Relaxed surfaces of Sr4IrO6 (R-3c)

Miller indices refer to the conventional cell with roughly a = 9.7 Å, c = 11.9 Å. A slab's termination, or an adsorbate's site, needn't be the most stable one. Unless it was free, the lattice is the bulk crystal's, which may come from another functional.

A (11-20) slab (6 Ir, 36 O and 24 Sr atoms, net moment 6 μB), relaxed in r2SCAN:
66
Lattice="6.8541 0 0 -0.0505 9.7024 0 0 0 28.7968" pbc="T T F"
O 0.383 6.002 7.88
O 2.835 8.732 7.889
Sr 0.905 0.753 7.965
Sr 2.36 4.273 7.953
Sr 5.036 7.363 8.324
O 2.907 1.884 8.586
O 0.357 3.141 8.57
O 4.636 4.944 8.848
O 5.485 0.077 8.856
Sr 5.061 2.51 9.325
Ir 3.437 0.088 9.482
Ir 6.682 4.937 9.471
Sr 1.606 7.365 9.46
O 1.479 0.018 10.196
O 1.787 5.01 10.175
O 6.319 6.66 10.497
O 3.747 8.067 10.506
Sr 1.63 2.523 10.898
O 3.947 1.173 11.146
O 6.166 3.851 11.135
Sr 4.11 5.541 11.286
Sr 5.958 9.177 11.303
Sr 0.69 5.6 12.597
Sr 2.514 9.143 12.595
O 0.432 1.197 12.749
O 2.794 3.83 12.728
Sr 5.038 2.535 13.04
O 2.928 6.654 13.331
O 0.3 8.064 13.346
O 5.259 5.012 13.749
O 4.829 0.055 13.77
Ir 6.768 0.115 14.398
Sr 1.596 2.552 14.437
Ir 3.316 4.966 14.398
Sr 5.036 7.379 14.36
O 1.852 0.175 15.027
O 1.372 4.92 15.048
O 6.331 1.868 15.45
O 3.704 3.278 15.466
Sr 1.593 7.397 15.757
O 6.199 8.734 16.048
O 3.838 6.102 16.069
Sr 4.117 0.788 16.202
Sr 5.941 4.332 16.2
Sr 0.674 0.755 17.494
Sr 2.522 4.39 17.511
O 0.465 6.081 17.662
O 2.684 8.759 17.651
Sr 5.001 7.409 17.899
O 2.884 1.865 18.291
O 0.313 3.272 18.3
O 5.203 0.212 18.601
O 4.844 4.922 18.622
Ir 3.245 0.141 19.315
Sr 5.025 2.566 19.337
Ir 6.803 4.995 19.326
Sr 1.57 7.422 19.472
O 1.197 0.152 19.941
O 1.996 4.988 19.949
O 6.275 6.791 20.226
O 3.724 8.048 20.21
Sr 1.596 2.568 20.472
Sr 4.272 5.659 20.844
Sr 5.726 9.179 20.832
O 3.797 1.2 20.908
O 6.249 3.93 20.917

A (13-41) slab (10 Ir, 60 O and 40 Sr atoms, net moment 12 μB), relaxed in r2SCAN with the first 45 atoms held:
110
Lattice="9.7025 0 0 -4.7223 14.5973 0 0 0 28.2691" pbc="T T F"
Sr 7.44 6.227 11.896
O 6.06 0.237 12.027
Sr -2.208 9.913 11.959
Sr 0.763 0.006 12.212
O -2.875 12.254 12.24
Sr 0.809 3.685 12.287
O 6.081 4.012 12.3
O 4.956 6.671 12.483
O 0.151 10.326 12.517
O 0.23 6.235 12.604
Ir 0.191 8.281 12.56
O 5.128 9.891 12.637
O 4.003 12.549 12.82
Sr -0.428 12.877 12.833
Sr 4.34 1.958 12.908
O 3.256 4.308 12.881
O 8.746 1.728 13.093
Sr 2.589 6.649 13.161
Sr 2.643 10.335 13.225
Ir 5.024 5.053 13.71
O -1.512 8.284 13.669
O 1.857 1.822 13.752
Sr 2.682 14.368 14.196
Sr 7.459 3.456 14.26
O 1.302 8.377 14.327
O 6.792 5.797 14.54
Sr 5.708 8.147 14.512
Sr 5.754 11.825 14.587
O 1.323 12.153 14.6
O 4.92 0.214 14.784
O 0.115 3.87 14.817
Ir 0.155 1.824 14.86
O 5.092 3.435 14.937
O -4.528 14.376 14.904
O 3.967 6.093 15.12
Sr -0.464 6.421 15.133
Sr -0.418 10.099 15.208
O -1.502 12.449 15.181
O 3.988 9.869 15.394
Sr 2.554 0.193 15.461
Sr 2.608 3.878 15.525
O 8.155 1.827 15.969
Ir 0.266 13.193 16.01
O -2.901 9.962 16.052
Sr 2.647 7.911 16.496
O 0.872 2.576 7.758
O -0.072 5.347 8.104
Sr 8.783 0.84 8.312
Sr 7.291 5.297 8.257
O 7.957 3.039 8.491
O -0.812 14.547 8.744
Ir 0.077 3.639 9.082
O 6.746 0.338 9.349
Sr 2.561 1.887 9.391
O 5.791 6.362 9.722
Sr -2.241 12.746 9.802
O 1.872 4.228 9.972
Sr 0.728 6.458 10.065
O 6.115 10.53 10.061
O 5.082 13.239 10.206
Ir 4.963 0.168 10.274
O 0.175 1.912 10.274
O 4.817 2.176 10.341
Sr 0.976 10.195 10.263
O 0.27 12.636 10.412
O -0.928 4.559 10.548
Sr 4.35 4.676 10.649
Sr 4.576 8.482 10.596
O 3.277 10.766 10.676
Sr 2.694 13.125 10.725
O -0.802 8.269 10.789
Sr 7.331 2.341 10.878
O 3.201 0.156 11.337
O 2.016 8.224 11.364
Ir 5.061 11.535 11.387
Sr 2.66 11.553 16.613
Sr 5.756 1.778 16.75
O 1.17 1.769 16.819
Sr 5.636 5.343 16.899
O 1.358 5.664 16.882
O 2.075 13.944 16.894
O 5.05 12.11 17.044
O 0.192 8.324 17.083
Ir 5.07 9.988 17.17
Sr 4.432 14.514 17.16
O 5.154 7.87 17.259
Sr -0.411 3.693 17.364
O 3.78 3.45 17.505
O -1.475 5.984 17.502
O -0.977 14.232 17.536
O 0.296 11.55 17.556
Sr -2.254 11.856 17.607
Sr -2.182 8.325 17.819
O 3.251 9.91 18.244
Ir 0.345 6.629 18.302
O 7.013 3.472 18.497
Sr 2.935 1.683 18.686
O 6.18 10.029 18.894
Sr 0.833 13.693 18.888
O 2.184 7.349 19.038
Sr 0.954 9.46 19.025
Sr 2.796 5.016 19.215
O 5.451 1.422 19.332
O 0.404 4.872 19.384
Sr 4.436 8.297 19.493
O 5.372 5.309 19.626
Ir 5.501 3.329 19.689
O -0.721 7.654 19.677
Sr 7.882 5.438 19.973
O 3.823 3.173 20.515

A (12-32) slab (8 Ir, 48 O and 32 Sr atoms, net moment 8 μB), relaxed in r2SCAN:
88
Lattice="9.7057 0 0 -0.0964 11.908 0 0 0 26.6327" pbc="T T F"
Sr 7.208 3.354 7.372
O 8.273 5.391 7.924
O 9.384 2.574 7.958
O 5.286 2.319 8.166
O 1.426 4.823 8.19
Sr 0.228 7.105 8.167
Sr 2.07 2.127 8.377
O 0.784 11.777 8.687
Sr 5.607 0.111 8.805
O 7.789 11.033 8.797
Ir 9.513 4.2 9.094
Ir 9.418 10.127 9.123
O 1.523 8.893 9.354
O 8.411 8.423 9.623
Sr 3.961 8.112 9.771
O 7.841 3.585 10.002
O 4.723 5.672 9.961
Sr 7.173 6.198 9.968
Sr 8.916 1.204 10.082
O 1.005 3.068 10.37
Sr 2.372 5.12 10.407
O -0.034 5.806 10.396
Sr 2.265 11.013 10.375
O 3.652 1.208 10.451
O 4.607 10.345 10.48
Sr 5.416 3.126 10.589
O 6.503 0.722 10.924
O -0.047 10.458 11.07
Sr 7.066 9.905 11.216
O 5.752 7.8 11.505
Sr 0.485 7.974 11.623
O 2.921 7.18 11.718
Ir 4.743 0.113 11.81
Ir 4.697 6.109 11.982
O 6.463 5.037 12.204
Sr 8.941 4.186 12.363
O 3.599 4.452 12.43
Sr 2.326 2.193 12.5
O 9.545 1.511 12.65
O 2.926 11.399 12.718
O 4.802 1.761 13.062
Sr 3.992 9.061 13.148
Sr 7.17 1.114 13.203
O 5.732 10.949 13.192
Sr 7.099 7.065 13.43
O 8.441 9.139 13.44
Sr 0.475 11.026 13.485
O 9.467 6.418 13.57
O 1.541 8.689 13.915
O 4.724 6.669 13.983
Sr 2.237 5.986 14.133
O 0.964 3.728 14.202
Sr 5.329 3.994 14.27
O 7.807 3.142 14.429
Ir 9.572 2.071 14.651
Ir 9.526 8.067 14.822
O 1.642 1 14.914
Sr 4.079 0.206 15.01
O 8.517 0.38 15.128
Sr 7.107 10.182 15.416
O 4.514 9.63 15.563
O 7.766 7.458 15.709
Sr 8.853 5.053 16.043
O 4.598 2.374 16.237
Sr 2.192 3.059 16.226
O 0.911 6.972 16.182
O 9.566 9.743 16.153
O 3.559 5.112 16.262
Sr 2.202 9.074 16.258
O 6.428 4.595 16.631
Sr 5.354 6.976 16.55
Sr 7.097 1.981 16.664
O 9.546 2.508 16.672
Sr 0.602 0.068 16.861
O 5.762 11.664 17.009
O 2.944 11.195 17.279
Ir 4.756 3.98 17.539
Ir 4.755 9.961 17.51
Sr 8.662 8.068 17.828
O 6.384 9.054 17.836
O 3.683 8.311 17.946
Sr 2.494 6.053 18.256
O 3.138 3.356 18.443
Sr 4.336 1.075 18.465
O 8.983 5.861 18.467
O 5.996 2.789 18.709
O 4.885 5.605 18.674
Sr 7.061 4.826 19.26

A (10-10) slab (8 Ir, 48 O and 32 Sr atoms, net moment 8 μB), relaxed in r2SCAN:
88
Lattice="9.6806 0 0 0 11.8501 0 0 0 27.0823" pbc="T T F"
O 4.12 0.781 7.907
O 5.56 6.706 7.907
O 3.578 4.652 8.194
O 6.102 10.577 8.194
Sr 4.845 2.826 8.918
Sr 4.836 8.751 8.918
Sr 1.987 0.735 9.166
Sr 7.694 6.66 9.166
O 6.435 4.562 9.318
Ir 4.742 5.775 9.316
O 3.246 10.487 9.318
Ir 4.938 11.7 9.316
O 6.551 1.074 9.585
Sr 8.194 2.96 9.584
O 3.129 6.999 9.585
Sr 1.487 8.885 9.584
Sr 1.85 4.842 9.813
Sr 7.831 10.767 9.813
O 9.09 5.138 10.401
O 0.59 11.063 10.401
O 0.921 2.609 10.492
O 8.759 8.534 10.492
O 3.865 1.111 10.63
O 5.816 7.037 10.63
O 4.185 4.66 10.873
O 5.495 10.585 10.873
O 7.949 2.681 11.91
O 1.731 8.606 11.91
Ir 0 3.871 12.034
Sr 6.534 4.837 11.966
Ir 0 9.796 12.034
Sr 3.147 10.762 11.966
Sr 9.657 0.909 12.074
Sr 0.024 6.834 12.074
Sr 6.095 0.972 12.213
Sr 3.586 6.897 12.213
O 1.71 5.064 12.316
O 7.971 10.989 12.316
Sr 3.105 2.875 12.426
Sr 6.576 8.8 12.426
O 8.698 5.066 13.437
O 0.983 10.991 13.437
O 5.459 3.132 13.465
O 4.221 9.057 13.465
O 3.857 0.726 13.645
O 0.619 2.66 13.618
O 5.823 6.651 13.645
O 9.062 8.585 13.618
Sr 7.945 2.917 14.656
Sr 1.735 8.842 14.656
O 6.55 0.727 14.766
O 3.131 6.653 14.766
Sr 1.254 4.82 14.869
Sr 8.426 10.745 14.869
Ir 4.841 1.921 15.049
Sr 4.817 4.882 15.008
Ir 4.84 7.846 15.049
Sr 4.864 10.807 15.008
Sr 1.693 0.954 15.117
Sr 7.987 6.879 15.117
O 3.109 3.11 15.173
O 6.572 9.036 15.173
O 9.026 1.131 16.21
O 0.655 7.056 16.21
O 8.705 4.68 16.452
O 0.976 10.605 16.452
O 5.762 3.183 16.59
O 3.919 9.108 16.59
O 4.25 0.654 16.681
O 5.43 6.579 16.681
Sr 6.69 0.949 17.27
Sr 2.991 6.874 17.27
Sr 3.354 2.832 17.498
O 1.711 4.718 17.497
Sr 6.327 8.757 17.498
O 7.97 10.643 17.497
Ir 9.583 0.016 17.767
O 1.595 1.229 17.764
Ir 0.098 5.941 17.767
O 8.086 7.154 17.764
Sr 6.827 5.056 17.916
Sr 2.854 10.982 17.916
Sr 0.004 2.966 18.165
Sr 9.676 8.891 18.165
O 8.419 1.139 18.888
O 1.262 7.064 18.888
O 8.961 5.01 19.176
O 0.72 10.935 19.176
